Relaxed surfaces of Ti9C2N4 (P-3c1)

Miller indices refer to the conventional cell with roughly a = 5.2 Å, c = 14.6 Å. A slab's termination, or an adsorbate's site, needn't be the most stable one. Unless it was free, the lattice is the bulk crystal's, which may come from another functional.

A (10-12) slab with H added as an adsorbate (8 C, 1 H, 16 N and 36 Ti atoms), relaxed in r2SCAN with the first 30 atoms held:
61
Lattice="5.211 0 0 0 17.1017 0 0 0 21.03" pbc="T T F"
Ti 3.549 7.665 6.231
Ti 4.268 16.216 6.231
Ti 3.573 1.949 6.3
Ti 4.302 4.811 6.255
Ti 4.243 10.5 6.3
Ti 3.514 13.362 6.255
N 2.561 0.064 6.525
N 0.049 2.894 6.543
C 2.534 5.74 6.451
N 0.044 8.615 6.525
N 2.556 11.444 6.543
C 0.071 14.291 6.451
Ti 0.936 1.157 7.262
Ti 1.682 4.008 7.288
Ti 0.909 6.867 7.264
Ti 1.669 9.708 7.262
Ti 0.923 12.559 7.288
Ti 1.697 15.418 7.264
N 2.613 2.258 8.029
N 0.007 5.117 8.022
C 2.602 7.964 8.019
N 5.204 10.809 8.029
N 2.599 13.668 8.022
C 0.003 16.515 8.019
Ti 3.437 0.406 8.639
Ti 4.363 3.276 8.612
Ti 3.45 6.097 8.64
Ti 4.379 8.957 8.639
Ti 3.454 11.827 8.612
Ti 4.366 14.648 8.64
Ti 1.77 2.405 9.889
Ti 0.84 5.265 9.891
Ti 1.746 8.08 9.921
Ti 0.835 10.962 9.896
Ti 1.764 13.817 9.896
Ti 0.845 16.643 9.916
N 2.597 0.557 10.498
C 5.206 3.398 10.51
N 2.608 6.231 10.502
N 0.01 9.108 10.511
C 2.63 11.947 10.511
N 5.209 14.805 10.508
Ti 4.29 7.343 11.237
Ti 3.527 15.913 11.237
Ti 4.27 1.657 11.268
Ti 3.51 4.496 11.266
Ti 3.567 10.206 11.308
Ti 4.323 13.052 11.267
N 2.657 8.437 11.932
N 2.645 2.748 12.005
N 5.192 11.315 11.991
N 5.153 17.029 11.986
C 5.129 5.612 12.083
C 2.666 14.184 12.068
Ti 1.633 0.865 12.228
Ti 1.01 9.445 12.221
Ti 0.936 3.698 12.301
Ti 1.685 6.561 12.271
Ti 1.692 12.269 12.291
Ti 0.906 15.121 12.284
H 2.409 10.672 12.963

A (10-12) slab with OH added as an adsorbate (8 C, 1 H, 16 N, 1 O and 36 Ti atoms), relaxed in r2SCAN with the first 30 atoms held:
62
Lattice="5.211 0 0 0 17.1017 0 0 0 21.03" pbc="T T F"
Ti 3.549 7.665 6.231
Ti 4.268 16.216 6.231
Ti 3.573 1.949 6.3
Ti 4.302 4.811 6.255
Ti 4.243 10.5 6.3
Ti 3.514 13.362 6.255
N 2.561 0.064 6.525
N 0.049 2.894 6.543
C 2.534 5.74 6.451
N 0.044 8.615 6.525
N 2.556 11.444 6.543
C 0.071 14.291 6.451
Ti 0.936 1.157 7.262
Ti 1.682 4.008 7.288
Ti 0.909 6.867 7.264
Ti 1.669 9.708 7.262
Ti 0.923 12.559 7.288
Ti 1.697 15.418 7.264
N 2.613 2.258 8.029
N 0.007 5.117 8.022
C 2.602 7.964 8.019
N 5.204 10.809 8.029
N 2.599 13.668 8.022
C 0.003 16.515 8.019
Ti 3.437 0.406 8.639
Ti 4.363 3.276 8.612
Ti 3.45 6.097 8.64
Ti 4.379 8.957 8.639
Ti 3.454 11.827 8.612
Ti 4.366 14.648 8.64
Ti 1.77 2.404 9.889
Ti 0.843 5.263 9.891
Ti 1.756 8.081 9.923
Ti 0.836 10.955 9.9
Ti 1.767 13.826 9.888
Ti 0.843 16.643 9.916
N 2.596 0.555 10.499
C 5.207 3.397 10.511
N 2.611 6.227 10.502
N 0.03 9.095 10.513
C 2.62 11.946 10.52
N 0 14.806 10.508
Ti 4.298 7.348 11.237
Ti 3.525 15.913 11.237
Ti 4.27 1.656 11.268
Ti 3.513 4.496 11.269
Ti 3.591 10.196 11.259
Ti 4.319 13.06 11.256
N 2.665 8.432 11.918
N 2.646 2.747 12.005
N 5.183 11.326 11.954
N 5.153 17.028 11.988
C 5.135 5.612 12.079
C 2.661 14.177 12.065
Ti 1.633 0.862 12.231
Ti 1.034 9.457 12.248
Ti 0.939 3.698 12.301
Ti 1.69 6.565 12.272
Ti 1.701 12.269 12.314
Ti 0.904 15.116 12.286
O 2.281 10.704 13.414
H 3.065 10.421 13.895

A (10-12) slab (8 C, 16 N and 36 Ti atoms), relaxed in HSE06+D4 with the first 30 atoms held:
60
Lattice="5.211 0 0 0 17.1017 0 0 0 21.03" pbc="T T F"
Ti 3.549 7.665 6.231
Ti 4.268 16.216 6.231
Ti 3.573 1.949 6.3
Ti 4.302 4.811 6.255
Ti 4.243 10.5 6.3
Ti 3.514 13.362 6.255
N 2.561 0.064 6.525
N 0.049 2.894 6.543
C 2.534 5.74 6.451
N 0.044 8.615 6.525
N 2.556 11.444 6.543
C 0.071 14.291 6.451
Ti 0.936 1.157 7.262
Ti 1.682 4.008 7.288
Ti 0.909 6.867 7.264
Ti 1.669 9.708 7.262
Ti 0.923 12.559 7.288
Ti 1.697 15.418 7.264
N 2.613 2.258 8.029
N 0.007 5.117 8.022
C 2.602 7.964 8.019
N 5.204 10.809 8.029
N 2.599 13.668 8.022
C 0.003 16.515 8.019
Ti 3.437 0.406 8.639
Ti 4.363 3.276 8.612
Ti 3.45 6.097 8.64
Ti 4.379 8.957 8.639
Ti 3.454 11.827 8.612
Ti 4.366 14.648 8.64
Ti 1.775 2.395 9.86
Ti 0.844 5.255 9.857
Ti 1.753 8.08 9.883
Ti 0.83 10.946 9.86
Ti 1.761 13.805 9.857
Ti 0.852 16.631 9.883
N 2.597 0.539 10.469
C 0.012 3.386 10.482
N 2.601 6.234 10.477
N 0.008 9.09 10.469
C 2.593 11.937 10.482
N 0.005 14.785 10.477
Ti 4.275 1.649 11.227
Ti 3.525 4.483 11.219
Ti 4.275 7.342 11.205
Ti 3.542 10.2 11.227
Ti 4.292 13.034 11.219
Ti 3.541 15.893 11.205
N 2.64 2.737 11.948
N 2.642 8.464 11.931
N 5.176 11.288 11.948
N 5.175 17.015 11.931
C 5.149 5.617 12.015
C 2.667 14.168 12.015
Ti 1.638 0.84 12.167
Ti 1.688 6.529 12.221
Ti 0.967 9.391 12.167
Ti 0.918 15.08 12.221
Ti 0.955 3.684 12.251
Ti 1.65 12.235 12.251

A (10-12) slab with H added as an adsorbate (8 C, 1 H, 16 N and 36 Ti atoms), relaxed in HSE06+D4 with the first 30 atoms held:
61
Lattice="5.211 0 0 0 17.1017 0 0 0 21.03" pbc="T T F"
Ti 3.549 7.665 6.231
Ti 4.268 16.216 6.231
Ti 3.573 1.949 6.3
Ti 4.302 4.811 6.255
Ti 4.243 10.5 6.3
Ti 3.514 13.362 6.255
N 2.561 0.064 6.525
N 0.049 2.894 6.543
C 2.534 5.74 6.451
N 0.044 8.615 6.525
N 2.556 11.444 6.543
C 0.071 14.291 6.451
Ti 0.936 1.157 7.262
Ti 1.682 4.008 7.288
Ti 0.909 6.867 7.264
Ti 1.669 9.708 7.262
Ti 0.923 12.559 7.288
Ti 1.697 15.418 7.264
N 2.613 2.258 8.029
N 0.007 5.117 8.022
C 2.602 7.964 8.019
N 5.204 10.809 8.029
N 2.599 13.668 8.022
C 0.003 16.515 8.019
Ti 3.437 0.406 8.639
Ti 4.363 3.276 8.612
Ti 3.45 6.097 8.64
Ti 4.379 8.957 8.639
Ti 3.454 11.827 8.612
Ti 4.366 14.648 8.64
Ti 1.77 2.394 9.858
Ti 0.834 5.257 9.861
Ti 1.741 8.069 9.887
Ti 0.833 10.955 9.867
Ti 1.766 13.807 9.864
Ti 0.846 16.639 9.881
N 2.594 0.541 10.465
C 0.007 3.386 10.481
N 2.596 6.218 10.471
N 0.014 9.099 10.478
C 2.62 11.939 10.477
N 0.011 14.796 10.477
Ti 4.268 1.649 11.223
Ti 3.518 4.485 11.219
Ti 4.277 7.331 11.197
Ti 4.32 13.042 11.221
Ti 3.538 15.901 11.196
Ti 3.564 10.202 11.258
N 2.634 2.736 11.948
N 2.642 8.43 11.873
N 5.192 11.304 11.934
N 5.164 17.025 11.932
C 5.136 5.604 12.018
C 2.654 14.178 12.003
Ti 1.633 0.841 12.167
Ti 1.671 6.545 12.217
Ti 1.008 9.429 12.156
Ti 1.679 12.258 12.231
Ti 0.912 15.096 12.233
Ti 0.947 3.686 12.252
H 2.4 10.662 12.885

A (10-12) slab with OH added as an adsorbate (8 C, 1 H, 16 N, 1 O and 36 Ti atoms), relaxed in HSE06+D4 with the first 30 atoms held:
62
Lattice="5.211 0 0 0 17.1017 0 0 0 21.03" pbc="T T F"
Ti 3.549 7.665 6.231
Ti 4.268 16.216 6.231
Ti 3.573 1.949 6.3
Ti 4.302 4.811 6.255
Ti 4.243 10.5 6.3
Ti 3.514 13.362 6.255
N 2.561 0.064 6.525
N 0.049 2.894 6.543
C 2.534 5.74 6.451
N 0.044 8.615 6.525
N 2.556 11.444 6.543
C 0.071 14.291 6.451
Ti 0.936 1.157 7.262
Ti 1.682 4.008 7.288
Ti 0.909 6.867 7.264
Ti 1.669 9.708 7.262
Ti 0.923 12.559 7.288
Ti 1.697 15.418 7.264
N 2.613 2.258 8.029
N 0.007 5.117 8.022
C 2.602 7.964 8.019
N 5.204 10.809 8.029
N 2.599 13.668 8.022
C 0.003 16.515 8.019
Ti 3.437 0.406 8.639
Ti 4.363 3.276 8.612
Ti 3.45 6.097 8.64
Ti 4.379 8.957 8.639
Ti 3.454 11.827 8.612
Ti 4.366 14.648 8.64
Ti 1.772 2.391 9.858
Ti 0.839 5.252 9.859
Ti 1.755 8.073 9.89
Ti 0.84 10.942 9.867
Ti 1.773 13.82 9.854
Ti 0.843 16.637 9.882
N 2.593 0.539 10.465
C 0.01 3.384 10.482
N 2.6 6.212 10.468
N 0.032 9.088 10.486
C 2.614 11.939 10.484
N 0.013 14.798 10.476
Ti 4.27 1.647 11.223
Ti 3.525 4.484 11.224
Ti 4.289 7.334 11.194
Ti 3.593 10.197 11.228
Ti 4.32 13.057 11.213
Ti 3.539 15.904 11.197
N 2.636 2.733 11.948
N 2.654 8.414 11.858
N 5.192 11.322 11.895
N 5.165 17.023 11.934
C 5.143 5.604 12.015
C 2.657 14.174 12.004
Ti 1.635 0.838 12.17
Ti 1.683 6.545 12.214
Ti 1.04 9.436 12.182
Ti 1.698 12.261 12.249
Ti 0.914 15.09 12.237
Ti 0.951 3.686 12.252
O 2.342 10.693 13.281
H 3.055 10.423 13.862

A (10-12) slab with N added as an adsorbate (8 C, 17 N and 36 Ti atoms), relaxed in r2SCAN with the first 30 atoms held:
61
Lattice="5.211 0 0 0 17.1017 0 0 0 21.03" pbc="T T F"
Ti 3.549 7.665 6.231
Ti 4.268 16.216 6.231
Ti 3.573 1.949 6.3
Ti 4.302 4.811 6.255
Ti 4.243 10.5 6.3
Ti 3.514 13.362 6.255
N 2.561 0.064 6.525
N 0.049 2.894 6.543
C 2.534 5.74 6.451
N 0.044 8.615 6.525
N 2.556 11.444 6.543
C 0.071 14.291 6.451
Ti 0.936 1.157 7.262
Ti 1.682 4.008 7.288
Ti 0.909 6.867 7.264
Ti 1.669 9.708 7.262
Ti 0.923 12.559 7.288
Ti 1.697 15.418 7.264
N 2.613 2.258 8.029
N 0.007 5.117 8.022
C 2.602 7.964 8.019
N 5.204 10.809 8.029
N 2.599 13.668 8.022
C 0.003 16.515 8.019
Ti 3.437 0.406 8.639
Ti 4.363 3.276 8.612
Ti 3.45 6.097 8.64
Ti 4.379 8.957 8.639
Ti 3.454 11.827 8.612
Ti 4.366 14.648 8.64
Ti 1.768 2.4 9.888
Ti 0.838 5.255 9.886
Ti 1.716 8.066 9.929
Ti 0.822 10.923 9.909
Ti 1.775 13.835 9.887
Ti 0.838 16.647 9.914
N 2.596 0.557 10.495
C 5.206 3.398 10.513
N 2.602 6.186 10.479
N 5.202 9.083 10.548
C 2.612 11.946 10.505
N 0.009 14.8 10.517
Ti 4.277 7.323 11.182
Ti 4.299 13.076 11.242
Ti 3.524 15.921 11.225
Ti 4.268 1.657 11.263
Ti 3.502 4.487 11.271
Ti 3.547 10.258 11.436
N 2.623 8.351 11.818
N 0.008 11.369 11.909
N 2.639 2.738 12.007
N 5.15 17.035 11.98
C 5.111 5.618 12.085
C 2.662 14.204 12.067
Ti 1.633 0.866 12.226
Ti 0.934 3.699 12.304
Ti 1.696 6.523 12.267
Ti 1.094 9.511 12.336
Ti 1.721 12.237 12.344
Ti 0.914 15.148 12.293
N 2.461 10.688 13.04

A (10-12) slab with N added as an adsorbate (8 C, 17 N and 36 Ti atoms), relaxed in HSE06+D4 with the first 30 atoms held:
61
Lattice="5.211 0 0 0 17.1017 0 0 0 21.03" pbc="T T F"
Ti 3.549 7.665 6.231
Ti 4.268 16.216 6.231
Ti 3.573 1.949 6.3
Ti 4.302 4.811 6.255
Ti 4.243 10.5 6.3
Ti 3.514 13.362 6.255
N 2.561 0.064 6.525
N 0.049 2.894 6.543
C 2.534 5.74 6.451
N 0.044 8.615 6.525
N 2.556 11.444 6.543
C 0.071 14.291 6.451
Ti 0.936 1.157 7.262
Ti 1.682 4.008 7.288
Ti 0.909 6.867 7.264
Ti 1.669 9.708 7.262
Ti 0.923 12.559 7.288
Ti 1.697 15.418 7.264
N 2.613 2.258 8.029
N 0.007 5.117 8.022
C 2.602 7.964 8.019
N 5.204 10.809 8.029
N 2.599 13.668 8.022
C 0.003 16.515 8.019
Ti 3.437 0.406 8.639
Ti 4.363 3.276 8.612
Ti 3.45 6.097 8.64
Ti 4.379 8.957 8.639
Ti 3.454 11.827 8.612
Ti 4.366 14.648 8.64
Ti 1.769 2.389 9.856
Ti 0.825 5.246 9.862
Ti 1.685 8.044 9.892
Ti 0.801 10.915 9.876
Ti 1.775 13.832 9.856
Ti 0.836 16.639 9.881
N 2.591 0.542 10.461
C 0.004 3.384 10.485
N 2.582 6.165 10.451
N 5.185 9.066 10.509
C 2.589 11.948 10.464
N 0.015 14.793 10.485
Ti 4.25 7.299 11.14
Ti 4.267 1.646 11.22
Ti 3.499 4.471 11.219
Ti 4.292 13.07 11.194
Ti 3.532 15.911 11.185
Ti 3.532 10.273 11.386
N 2.601 8.348 11.728
N 0.003 11.364 11.847
N 2.619 2.725 11.95
N 5.157 17.028 11.928
C 5.105 5.605 12.03
C 2.649 14.199 12.01
Ti 1.629 0.847 12.161
Ti 1.664 6.502 12.22
Ti 1.092 9.5 12.245
Ti 0.92 15.128 12.245
Ti 0.93 3.68 12.257
Ti 1.711 12.223 12.284
N 2.45 10.677 12.955
